Relaxed structures from a DFT study of AlMe2Cl adsorbed on fluorinated wurtzite ZnO(0001), with 5.6 bridging F per nm²

They can include metastable forms and reference structures, such as a clean host or a free molecule. Learned potentials proposed many of the starting structures, and made any amorphous part.

A slab (AlC2ClF6H12O48Zn48), relaxed in r2SCAN+rVV10 with the first 54 atoms held:
118
Lattice="11.174 0 0 -5.587 9.677 0 0 0 32" pbc="T T F"
H 0.863 1.576 5
H 6.45 1.576 5
H 0.863 4.802 5
H 6.45 4.801 5
H 0.863 8.027 5
H 6.45 8.027 5
O 0.86 1.577 5.964
O 6.447 1.577 5.964
O 3.672 3.197 5.997
O 9.259 3.197 5.997
O 0.86 4.803 5.964
O 6.447 4.803 5.964
O -1.915 6.423 5.997
O 3.672 6.423 5.997
O 0.86 8.028 5.964
O 6.447 8.029 5.964
O -1.915 9.648 5.997
O 3.672 9.649 5.997
Zn 4.475 1.585 6.592
Zn 10.062 1.585 6.592
Zn 1.898 3.19 6.626
Zn 7.486 3.19 6.626
Zn -1.112 4.81 6.592
Zn 4.475 4.81 6.592
Zn -3.688 6.416 6.626
Zn 1.899 6.416 6.626
Zn -1.112 8.036 6.592
Zn 4.475 8.036 6.592
Zn -3.688 9.642 6.626
Zn 1.898 9.642 6.626
O 4.606 1.587 8.586
O 10.193 1.587 8.586
O 1.752 3.179 8.559
O 7.339 3.179 8.559
O -0.981 4.812 8.586
O 4.606 4.812 8.586
O 1.752 6.405 8.559
O 7.339 6.405 8.559
O -0.981 8.038 8.586
O 4.606 8.038 8.586
O -3.836 9.63 8.559
O 1.752 9.63 8.559
Zn 3.638 3.2 9.166
Zn 9.225 3.2 9.166
Zn -1.949 6.425 9.166
Zn 3.638 6.425 9.166
Zn -1.949 9.651 9.166
Zn 3.638 9.651 9.166
Zn 0.864 1.565 9.272
Zn 6.451 1.565 9.272
Zn 0.864 4.791 9.272
Zn 6.451 4.79 9.272
Zn 0.864 8.016 9.272
Zn 6.451 8.016 9.272
O 3.612 3.182 11.144
O 9.159 3.183 11.145
O -1.958 6.385 11.14
O 3.606 6.428 11.144
O 3.625 9.648 11.12
O -1.96 9.666 11.139
O 0.877 1.55 11.211
O 6.477 1.559 11.22
O 0.838 4.809 11.229
O 6.443 4.841 11.231
O 0.888 8.001 11.203
O 6.46 8.055 11.229
Zn 10.149 1.579 11.733
Zn 4.536 4.811 11.734
Zn -1.015 8.028 11.677
Zn 4.593 1.585 11.77
Zn -1.049 4.759 11.802
Zn 4.552 8.049 11.768
Zn 1.759 3.183 11.856
Zn 7.327 3.2 11.898
Zn 1.789 6.404 11.928
Zn 7.398 6.458 11.877
Zn -3.769 9.645 11.934
Zn 1.814 9.605 11.887
O -1.029 8.022 13.601
O 4.672 1.639 13.732
O 10.188 1.617 13.664
O 4.497 4.783 13.701
O 4.519 8.069 13.706
O 1.719 3.18 13.813
O -1.125 4.658 13.779
O 1.848 9.495 13.828
O 7.19 3.289 13.881
O 1.81 6.364 13.91
O -3.717 6.533 13.867
O -3.671 9.658 13.926
Zn 3.608 3.16 14.229
Zn 9.081 3.053 14.35
Zn 6.339 4.988 14.323
Zn -1.826 6.406 14.3
Zn -1.761 9.664 14.326
Zn 3.718 6.442 14.372
Zn 9.297 0.053 14.482
Zn 6.509 1.432 14.537
Zn 0.788 1.527 14.489
Zn 0.718 4.803 14.51
Zn 0.731 7.986 14.504
Zn 6.322 8.093 14.527
F 8.298 1.629 15.634
F 5.468 6.377 15.61
F -0.268 6.454 15.622
F -0.172 9.602 15.636
F 5.465 9.632 15.655
F 3.447 2.897 16.231
H 2.313 5.996 16.239
Cl 0.355 3.235 16.468
C 2.696 5.619 17.199
H 3.754 5.89 17.271
Al 2.438 3.689 17.43
H 2.157 6.197 17.955
H 2.282 1.662 18.967
C 2.483 2.728 19.11
H 3.458 2.809 19.597
H 1.738 3.104 19.816

A slab (AlC2ClF6H12O48Zn48), relaxed in r2SCAN+rVV10 with the first 54 atoms held:
118
Lattice="11.174 0 0 -5.587 9.677 0 0 0 32" pbc="T T F"
H 0.863 1.576 5
H 6.45 1.576 5
H 0.863 4.802 5
H 6.45 4.801 5
H 0.863 8.027 5
H 6.45 8.027 5
O 0.86 1.577 5.964
O 6.447 1.577 5.964
O 3.672 3.197 5.997
O 9.259 3.197 5.997
O 0.86 4.803 5.964
O 6.447 4.803 5.964
O -1.915 6.423 5.997
O 3.672 6.423 5.997
O 0.86 8.028 5.964
O 6.447 8.029 5.964
O -1.915 9.648 5.997
O 3.672 9.649 5.997
Zn 4.475 1.585 6.592
Zn 10.062 1.585 6.592
Zn 1.898 3.19 6.626
Zn 7.486 3.19 6.626
Zn -1.112 4.81 6.592
Zn 4.475 4.81 6.592
Zn -3.688 6.416 6.626
Zn 1.899 6.416 6.626
Zn -1.112 8.036 6.592
Zn 4.475 8.036 6.592
Zn -3.688 9.642 6.626
Zn 1.898 9.642 6.626
O 4.606 1.587 8.586
O 10.193 1.587 8.586
O 1.752 3.179 8.559
O 7.339 3.179 8.559
O -0.981 4.812 8.586
O 4.606 4.812 8.586
O 1.752 6.405 8.559
O 7.339 6.405 8.559
O -0.981 8.038 8.586
O 4.606 8.038 8.586
O -3.836 9.63 8.559
O 1.752 9.63 8.559
Zn 3.638 3.2 9.166
Zn 9.225 3.2 9.166
Zn -1.949 6.425 9.166
Zn 3.638 6.425 9.166
Zn -1.949 9.651 9.166
Zn 3.638 9.651 9.166
Zn 0.864 1.565 9.272
Zn 6.451 1.565 9.272
Zn 0.864 4.791 9.272
Zn 6.451 4.79 9.272
Zn 0.864 8.016 9.272
Zn 6.451 8.016 9.272
O 3.599 3.215 11.143
O 9.19 3.198 11.122
O -2.008 6.42 11.119
O -1.986 9.642 11.117
O 3.605 9.62 11.145
O 6.475 1.541 11.217
O 0.887 1.61 11.216
O 0.855 4.797 11.23
O 6.47 4.778 11.229
O 3.606 6.42 11.163
O 0.863 8.033 11.226
O 6.471 8.047 11.226
Zn 4.56 1.58 11.675
Zn 10.148 1.581 11.675
Zn -1.056 4.822 11.735
Zn 4.578 4.805 11.741
Zn -1.05 8.021 11.721
Zn 4.584 8.031 11.75
Zn 7.384 3.149 11.903
Zn 1.753 6.414 11.895
Zn 7.364 6.414 11.926
Zn -3.791 9.676 11.901
Zn 1.788 3.208 11.959
Zn 1.792 9.621 11.96
O 4.537 1.573 13.595
O 10.125 1.582 13.598
O -1.108 8.008 13.648
O -1.137 4.848 13.667
O 4.608 4.84 13.716
O 4.632 7.985 13.727
O 1.824 0.098 13.877
O 7.411 3.055 13.887
O 1.762 6.416 13.892
O 7.298 6.41 13.887
O 1.826 3.259 13.96
O 1.841 9.577 13.959
Zn 3.64 6.419 14.17
Zn 3.738 3.182 14.321
Zn 9.302 3.183 14.315
Zn 3.752 9.642 14.318
Zn -1.869 9.652 14.322
Zn 6.28 1.511 14.536
Zn 0.696 1.644 14.529
Zn 6.432 4.665 14.455
Zn 0.646 4.83 14.54
Zn -1.969 6.445 14.451
Zn 0.66 8.01 14.537
Zn 6.457 8.16 14.505
F 10.89 0.055 15.637
F 5.274 3.082 15.639
F -0.273 3.196 15.628
F -0.253 9.642 15.628
F -0.219 6.414 15.656
H 4.49 5.477 16.227
H 4.677 7.284 16.203
F 7.412 4.911 16.257
Cl -3.262 7.905 16.511
C 4.837 6.363 16.779
Al 6.734 6.105 17.339
H 4.188 6.446 17.656
C 7.242 5.84 19.186
H -2.852 5.714 19.289
H 6.768 4.948 19.607
H 6.952 6.686 19.814

A slab (AlC2ClF6H12O48Zn48), relaxed in r2SCAN+rVV10 with the first 54 atoms held:
118
Lattice="11.174 0 0 -5.587 9.677 0 0 0 32" pbc="T T F"
H 0.863 1.576 5
H 6.45 1.576 5
H 0.863 4.802 5
H 6.45 4.801 5
H 0.863 8.027 5
H 6.45 8.027 5
O 0.86 1.577 5.964
O 6.447 1.577 5.964
O 3.672 3.197 5.997
O 9.259 3.197 5.997
O 0.86 4.803 5.964
O 6.447 4.803 5.964
O -1.915 6.423 5.997
O 3.672 6.423 5.997
O 0.86 8.028 5.964
O 6.447 8.029 5.964
O -1.915 9.648 5.997
O 3.672 9.649 5.997
Zn 4.475 1.585 6.592
Zn 10.062 1.585 6.592
Zn 1.898 3.19 6.626
Zn 7.486 3.19 6.626
Zn -1.112 4.81 6.592
Zn 4.475 4.81 6.592
Zn -3.688 6.416 6.626
Zn 1.899 6.416 6.626
Zn -1.112 8.036 6.592
Zn 4.475 8.036 6.592
Zn -3.688 9.642 6.626
Zn 1.898 9.642 6.626
O 4.606 1.587 8.586
O 10.193 1.587 8.586
O 1.752 3.179 8.559
O 7.339 3.179 8.559
O -0.981 4.812 8.586
O 4.606 4.812 8.586
O 1.752 6.405 8.559
O 7.339 6.405 8.559
O -0.981 8.038 8.586
O 4.606 8.038 8.586
O -3.836 9.63 8.559
O 1.752 9.63 8.559
Zn 3.638 3.2 9.166
Zn 9.225 3.2 9.166
Zn -1.949 6.425 9.166
Zn 3.638 6.425 9.166
Zn -1.949 9.651 9.166
Zn 3.638 9.651 9.166
Zn 0.864 1.565 9.272
Zn 6.451 1.565 9.272
Zn 0.864 4.791 9.272
Zn 6.451 4.79 9.272
Zn 0.864 8.016 9.272
Zn 6.451 8.016 9.272
O 3.595 3.177 11.128
O 9.184 3.206 11.128
O -1.99 6.446 11.141
O 3.594 6.402 11.129
O 3.592 9.643 11.131
O -1.997 9.65 11.144
O 0.868 1.598 11.212
O 6.488 1.577 11.229
O 0.887 4.795 11.225
O 6.468 4.802 11.23
O 0.875 8.023 11.242
O 6.453 7.995 11.212
Zn 4.579 1.588 11.702
Zn 10.138 1.586 11.698
Zn -1.025 4.821 11.685
Zn 4.556 4.786 11.712
Zn -1.028 8.046 11.742
Zn 4.548 8.022 11.695
Zn 7.381 3.199 11.937
Zn 1.79 6.401 11.93
Zn -3.856 9.634 11.863
Zn 1.788 9.636 11.948
Zn 1.795 3.186 11.957
Zn 7.374 6.408 11.96
O 4.619 1.548 13.646
O 10.115 1.589 13.628
O 4.519 4.743 13.641
O -1.046 4.852 13.615
O 4.513 8.013 13.624
O -1.047 8.123 13.711
O -3.905 9.619 13.831
O 1.817 3.18 13.938
O 7.429 3.219 13.938
O 1.819 6.388 13.934
O 7.402 6.411 13.954
O 1.8 9.627 13.952
Zn 3.557 0.042 14.143
Zn -1.836 3.223 14.294
Zn 3.732 6.379 14.291
Zn -1.86 6.453 14.343
Zn 3.73 9.643 14.301
Zn 3.721 3.122 14.415
Zn 6.373 1.637 14.524
Zn 0.711 4.781 14.523
Zn 6.282 4.811 14.544
Zn 0.751 7.974 14.509
Zn 0.711 1.578 14.558
Zn 6.269 8.013 14.558
F -0.27 3.22 15.634
F -0.241 6.421 15.634
F 5.302 6.411 15.637
F 5.305 9.649 15.645
F 5.379 3.236 15.662
F 3.02 1.406 15.943
H -2.727 8.033 15.935
Cl 5.769 0.068 16.467
C -2.867 8.367 16.977
H -3.948 8.44 17.148
Al 3.611 0.42 17.276
H -2.48 7.556 17.599
H 4.307 2.331 18.791
C 3.748 1.403 18.935
H 2.763 1.671 19.329
H 4.261 0.83 19.711

A slab (AlC2ClF6H12O48Zn48), relaxed in r2SCAN+rVV10 with the first 54 atoms held:
118
Lattice="11.174 0 0 -5.587 9.677 0 0 0 32" pbc="T T F"
H 0.863 1.576 5
H 6.45 1.576 5
H 0.863 4.802 5
H 6.45 4.801 5
H 0.863 8.027 5
H 6.45 8.027 5
O 0.86 1.577 5.964
O 6.447 1.577 5.964
O 3.672 3.197 5.997
O 9.259 3.197 5.997
O 0.86 4.803 5.964
O 6.447 4.803 5.964
O -1.915 6.423 5.997
O 3.672 6.423 5.997
O 0.86 8.028 5.964
O 6.447 8.029 5.964
O -1.915 9.648 5.997
O 3.672 9.649 5.997
Zn 4.475 1.585 6.592
Zn 10.062 1.585 6.592
Zn 1.898 3.19 6.626
Zn 7.486 3.19 6.626
Zn -1.112 4.81 6.592
Zn 4.475 4.81 6.592
Zn -3.688 6.416 6.626
Zn 1.899 6.416 6.626
Zn -1.112 8.036 6.592
Zn 4.475 8.036 6.592
Zn -3.688 9.642 6.626
Zn 1.898 9.642 6.626
O 4.606 1.587 8.586
O 10.193 1.587 8.586
O 1.752 3.179 8.559
O 7.339 3.179 8.559
O -0.981 4.812 8.586
O 4.606 4.812 8.586
O 1.752 6.405 8.559
O 7.339 6.405 8.559
O -0.981 8.038 8.586
O 4.606 8.038 8.586
O -3.836 9.63 8.559
O 1.752 9.63 8.559
Zn 3.638 3.2 9.166
Zn 9.225 3.2 9.166
Zn -1.949 6.425 9.166
Zn 3.638 6.425 9.166
Zn -1.949 9.651 9.166
Zn 3.638 9.651 9.166
Zn 0.864 1.565 9.272
Zn 6.451 1.565 9.272
Zn 0.864 4.791 9.272
Zn 6.451 4.79 9.272
Zn 0.864 8.016 9.272
Zn 6.451 8.016 9.272
O 3.598 3.195 11.12
O 9.189 3.171 11.14
O -1.986 6.421 11.118
O 3.593 6.436 11.137
O -2.016 9.646 11.126
O 3.596 9.655 11.145
O 0.885 1.585 11.234
O 6.455 1.574 11.23
O 0.887 4.826 11.219
O 6.475 4.772 11.221
O 0.874 8.029 11.229
O 6.465 8.008 11.232
Zn 4.543 1.574 11.701
Zn 10.16 1.574 11.75
Zn -1.027 4.803 11.674
Zn 4.559 4.811 11.675
Zn -1.039 8.042 11.698
Zn 4.557 8.043 11.719
Zn 1.792 3.215 11.912
Zn 7.384 6.383 11.903
Zn -3.82 9.634 11.943
Zn 1.775 9.641 11.934
Zn 7.381 3.169 11.954
Zn 1.786 6.428 11.958
O 4.476 1.567 13.632
O -1.056 4.813 13.594
O 4.537 4.814 13.6
O -1.098 8.057 13.627
O 10.195 1.548 13.707
O 4.569 8.072 13.67
O 1.825 3.295 13.896
O 7.414 6.323 13.894
O -3.868 9.601 13.941
O 1.778 9.648 13.928
O 7.416 3.142 13.957
O 1.819 6.462 13.96
Zn -1.843 3.195 14.324
Zn 3.716 3.211 14.309
Zn -1.862 6.417 14.307
Zn 3.732 6.428 14.309
Zn 3.669 9.654 14.333
Zn 6.367 7.907 14.429
Zn -1.945 9.649 14.354
Zn 6.246 1.561 14.535
Zn 0.81 1.711 14.506
Zn 6.287 4.746 14.515
Zn 0.688 4.861 14.537
Zn 0.665 8.055 14.535
F 5.313 3.187 15.62
F -0.296 3.333 15.637
F 5.331 6.357 15.607
F -0.278 6.454 15.629
F -0.291 9.655 15.64
F 1.748 1.392 16.289
H -3.879 7.345 16.397
H -2.407 8.363 16.445
Cl 4.592 9.577 16.559
C -3.375 8.165 16.925
Al 1.188 0.127 17.356
H -3.11 7.711 17.889
C 0.99 0.748 19.177
H 0.399 1.666 19.224
H 1.963 0.964 19.627
H 0.499 0.008 19.814

A slab (AlC2ClF6H12O48Zn48), relaxed in r2SCAN+rVV10 with the first 54 atoms held:
118
Lattice="11.174 0 0 -5.587 9.677 0 0 0 32" pbc="T T F"
H 0.863 1.576 5
H 6.45 1.576 5
H 0.863 4.802 5
H 6.45 4.801 5
H 0.863 8.027 5
H 6.45 8.027 5
O 0.86 1.577 5.964
O 6.447 1.577 5.964
O 3.672 3.197 5.997
O 9.259 3.197 5.997
O 0.86 4.803 5.964
O 6.447 4.803 5.964
O -1.915 6.423 5.997
O 3.672 6.423 5.997
O 0.86 8.028 5.964
O 6.447 8.029 5.964
O -1.915 9.648 5.997
O 3.672 9.649 5.997
Zn 4.475 1.585 6.592
Zn 10.062 1.585 6.592
Zn 1.898 3.19 6.626
Zn 7.486 3.19 6.626
Zn -1.112 4.81 6.592
Zn 4.475 4.81 6.592
Zn -3.688 6.416 6.626
Zn 1.899 6.416 6.626
Zn -1.112 8.036 6.592
Zn 4.475 8.036 6.592
Zn -3.688 9.642 6.626
Zn 1.898 9.642 6.626
O 4.606 1.587 8.586
O 10.193 1.587 8.586
O 1.752 3.179 8.559
O 7.339 3.179 8.559
O -0.981 4.812 8.586
O 4.606 4.812 8.586
O 1.752 6.405 8.559
O 7.339 6.405 8.559
O -0.981 8.038 8.586
O 4.606 8.038 8.586
O -3.836 9.63 8.559
O 1.752 9.63 8.559
Zn 3.638 3.2 9.166
Zn 9.225 3.2 9.166
Zn -1.949 6.425 9.166
Zn 3.638 6.425 9.166
Zn -1.949 9.651 9.166
Zn 3.638 9.651 9.166
Zn 0.864 1.565 9.272
Zn 6.451 1.565 9.272
Zn 0.864 4.791 9.272
Zn 6.451 4.79 9.272
Zn 0.864 8.016 9.272
Zn 6.451 8.016 9.272
O 3.648 3.142 11.138
O 9.209 3.218 11.126
O 3.591 6.437 11.139
O -1.964 9.641 11.144
O 3.602 9.67 11.114
O 0.873 1.559 11.208
O 6.479 1.607 11.217
O 6.453 4.823 11.198
O -1.983 6.421 11.164
O 0.878 8.007 11.248
O 6.417 8.043 11.216
O 0.871 4.764 11.252
Zn 10.141 1.595 11.734
Zn 4.553 4.805 11.67
Zn 4.605 1.539 11.801
Zn -1.041 4.801 11.791
Zn -1.031 8.037 11.758
Zn 4.523 8.071 11.766
Zn 1.827 3.132 11.876
Zn 7.395 3.231 11.899
Zn 1.789 6.377 11.909
Zn 7.332 6.437 11.884
Zn -3.796 9.63 11.901
Zn 1.802 9.669 11.886
O 10.146 1.633 13.65
O 4.483 4.811 13.594
O -1.008 8.015 13.736
O 4.39 8.127 13.704
O 4.693 1.45 13.765
O 7.419 3.382 13.839
O -1.044 4.844 13.77
O 1.765 9.671 13.843
O 1.93 3.052 13.86
O 7.271 6.492 13.855
O -3.775 9.607 13.853
O 1.76 6.295 13.966
Zn -2.026 6.425 14.233
Zn 3.828 3.126 14.275
Zn 3.706 6.426 14.309
Zn 0.876 8.023 14.261
Zn 0.809 4.591 14.367
Zn -1.916 9.595 14.446
Zn 9.249 0.107 14.515
Zn 0.741 1.519 14.497
Zn 6.517 1.742 14.545
Zn 9.294 3.172 14.514
Zn 6.251 4.872 14.504
Zn 6.218 8.077 14.514
F -0.014 3.237 15.646
F 5.33 3.275 15.636
F 5.271 6.414 15.627
F 5.493 9.644 15.671
H 3.153 1.12 16.006
Cl 8.254 1.624 16.235
F -1.974 6.898 16.22
F 0.418 8.154 16.242
C 3.511 0.303 16.65
Al -1.14 8.204 17.005
H 2.615 0.061 17.235
H 4.201 0.85 17.307
C -1.03 7.955 18.916
H -0.582 6.989 19.162
H -2.011 7.98 19.396
H -0.417 8.722 19.397

A slab (AlC2ClF6H12O48Zn48), relaxed in r2SCAN+rVV10 with the first 54 atoms held:
118
Lattice="11.174 0 0 -5.587 9.677 0 0 0 32" pbc="T T F"
H 0.863 1.576 5
H 6.45 1.576 5
H 0.863 4.802 5
H 6.45 4.801 5
H 0.863 8.027 5
H 6.45 8.027 5
O 0.86 1.577 5.964
O 6.447 1.577 5.964
O 3.672 3.197 5.997
O 9.259 3.197 5.997
O 0.86 4.803 5.964
O 6.447 4.803 5.964
O -1.915 6.423 5.997
O 3.672 6.423 5.997
O 0.86 8.028 5.964
O 6.447 8.029 5.964
O -1.915 9.648 5.997
O 3.672 9.649 5.997
Zn 4.475 1.585 6.592
Zn 10.062 1.585 6.592
Zn 1.898 3.19 6.626
Zn 7.486 3.19 6.626
Zn -1.112 4.81 6.592
Zn 4.475 4.81 6.592
Zn -3.688 6.416 6.626
Zn 1.899 6.416 6.626
Zn -1.112 8.036 6.592
Zn 4.475 8.036 6.592
Zn -3.688 9.642 6.626
Zn 1.898 9.642 6.626
O 4.606 1.587 8.586
O 10.193 1.587 8.586
O 1.752 3.179 8.559
O 7.339 3.179 8.559
O -0.981 4.812 8.586
O 4.606 4.812 8.586
O 1.752 6.405 8.559
O 7.339 6.405 8.559
O -0.981 8.038 8.586
O 4.606 8.038 8.586
O -3.836 9.63 8.559
O 1.752 9.63 8.559
Zn 3.638 3.2 9.166
Zn 9.225 3.2 9.166
Zn -1.949 6.425 9.166
Zn 3.638 6.425 9.166
Zn -1.949 9.651 9.166
Zn 3.638 9.651 9.166
Zn 0.864 1.565 9.272
Zn 6.451 1.565 9.272
Zn 0.864 4.791 9.272
Zn 6.451 4.79 9.272
Zn 0.864 8.016 9.272
Zn 6.451 8.016 9.272
O 3.588 3.216 11.119
O -1.945 6.372 11.132
O 3.619 6.44 11.121
O -2.005 9.658 11.139
O 0.888 1.554 11.234
O 6.413 1.581 11.218
O 9.213 3.179 11.161
O 0.902 4.821 11.217
O 6.455 4.786 11.206
O 0.867 8.05 11.201
O 6.461 7.992 11.249
O 3.601 9.646 11.165
Zn 4.547 4.816 11.73
Zn -1.036 8.032 11.668
Zn 4.513 1.614 11.756
Zn 10.172 1.566 11.755
Zn -0.974 4.781 11.77
Zn 4.548 8.021 11.778
Zn 1.79 3.197 11.923
Zn 7.358 3.176 11.883
Zn 7.411 6.362 11.878
Zn 1.807 6.452 11.897
Zn -3.809 9.612 11.931
Zn 1.75 9.659 11.9
O 4.556 4.856 13.646
O -1.099 8.035 13.591
O 10.213 1.537 13.736
O 4.386 1.67 13.694
O -0.885 4.713 13.74
O 4.547 8.049 13.749
O 1.831 6.605 13.836
O 7.292 0.046 13.882
O 1.737 3.194 13.879
O 7.377 3.158 13.851
O 7.517 6.272 13.859
O -3.837 9.52 13.967
Zn 9.251 3.169 14.217
Zn 3.586 9.639 14.234
Zn -1.769 6.361 14.3
Zn -1.893 9.645 14.287
Zn 6.396 7.816 14.357
Zn 0.843 1.563 14.492
Zn 6.202 1.621 14.526
Zn 3.651 3.333 14.488
Zn 6.321 4.753 14.517
Zn 3.705 6.399 14.508
Zn 0.665 8.097 14.504
Zn 0.929 4.969 14.553
F -0.247 6.515 15.631
F 5.576 6.462 15.645
F -0.332 9.649 15.622
F 5.462 3.188 15.659
H 2.123 1.528 16.094
F 9.576 0.229 16.218
F -1.483 2.939 16.204
Cl 2.67 4.868 16.242
C 1.208 1.446 16.699
Al -0.804 1.558 17.005
H 1.347 0.491 17.223
H 1.388 2.248 17.427
C 10.049 1.571 18.908
H 8.978 1.545 19.128
H 10.498 0.712 19.413
H -0.723 2.47 19.385

A slab (F6H6O48Zn48), relaxed in r2SCAN+rVV10 with the first 54 atoms held:
108
Lattice="11.174 0 0 -5.587 9.677 0 0 0 28" pbc="T T F"
H 0.863 1.576 5
H 6.45 1.576 5
H 0.863 4.802 5
H 6.45 4.801 5
H 0.863 8.027 5
H 6.45 8.027 5
O 0.86 1.577 5.964
O 6.447 1.577 5.964
O 3.672 3.197 5.997
O 9.259 3.197 5.997
O 0.86 4.803 5.964
O 6.447 4.803 5.964
O -1.915 6.423 5.997
O 3.672 6.423 5.997
O 0.86 8.028 5.964
O 6.447 8.029 5.964
O -1.915 9.648 5.997
O 3.672 9.649 5.997
Zn 4.475 1.585 6.592
Zn 10.062 1.585 6.592
Zn 1.898 3.19 6.626
Zn 7.486 3.19 6.626
Zn -1.112 4.81 6.592
Zn 4.475 4.81 6.592
Zn -3.688 6.416 6.626
Zn 1.899 6.416 6.626
Zn -1.112 8.036 6.592
Zn 4.475 8.036 6.592
Zn -3.688 9.642 6.626
Zn 1.898 9.642 6.626
O 4.606 1.587 8.586
O 10.193 1.587 8.586
O 1.752 3.179 8.559
O 7.339 3.179 8.559
O -0.981 4.812 8.586
O 4.606 4.812 8.586
O 1.752 6.405 8.559
O 7.339 6.405 8.559
O -0.981 8.038 8.586
O 4.606 8.038 8.586
O -3.836 9.63 8.559
O 1.752 9.63 8.559
Zn 3.638 3.2 9.166
Zn 9.225 3.2 9.166
Zn -1.949 6.425 9.166
Zn 3.638 6.425 9.166
Zn -1.949 9.651 9.166
Zn 3.638 9.651 9.166
Zn 0.864 1.565 9.272
Zn 6.451 1.565 9.272
Zn 0.864 4.791 9.272
Zn 6.451 4.79 9.272
Zn 0.864 8.016 9.272
Zn 6.451 8.016 9.272
O -1.939 9.66 11.121
O 3.648 9.66 11.121
O 0.894 1.564 11.208
O 6.481 1.564 11.208
O 3.584 3.169 11.15
O 9.171 3.169 11.15
O 0.839 4.829 11.238
O 6.426 4.829 11.238
O -1.96 6.41 11.152
O 3.626 6.41 11.152
O 0.871 8.025 11.209
O 6.458 8.025 11.21
Zn 4.593 1.576 11.771
Zn 10.181 1.576 11.771
Zn -1.065 4.771 11.768
Zn 4.522 4.771 11.768
Zn -1.025 8.05 11.756
Zn 4.562 8.05 11.756
Zn 1.742 3.196 11.889
Zn 7.33 3.195 11.889
Zn 1.802 6.441 11.89
Zn 7.39 6.441 11.89
Zn -3.758 9.623 11.872
Zn 1.829 9.623 11.872
O -0.868 1.631 13.706
O 4.718 1.631 13.705
O -1.153 4.675 13.749
O 4.435 4.676 13.748
O -1.049 8.066 13.692
O 4.538 8.066 13.692
O -3.671 9.534 13.804
O 1.916 9.534 13.804
O 1.63 3.276 13.871
O 7.216 3.276 13.872
O 1.844 6.466 13.885
O 7.431 6.466 13.885
Zn 3.525 3.035 14.301
Zn 9.112 3.035 14.302
Zn 0.709 4.931 14.333
Zn 6.296 4.932 14.333
Zn -1.842 6.421 14.305
Zn 3.745 6.421 14.305
Zn 3.777 0.072 14.48
Zn 9.365 0.072 14.48
Zn 0.957 1.439 14.512
Zn 6.544 1.439 14.512
Zn 0.752 8.063 14.485
Zn 6.339 8.062 14.485
F 2.785 1.645 15.628
F 8.373 1.645 15.628
F -0.21 6.313 15.604
F 5.377 6.314 15.603
F -0.056 9.619 15.657
F 5.531 9.618 15.657
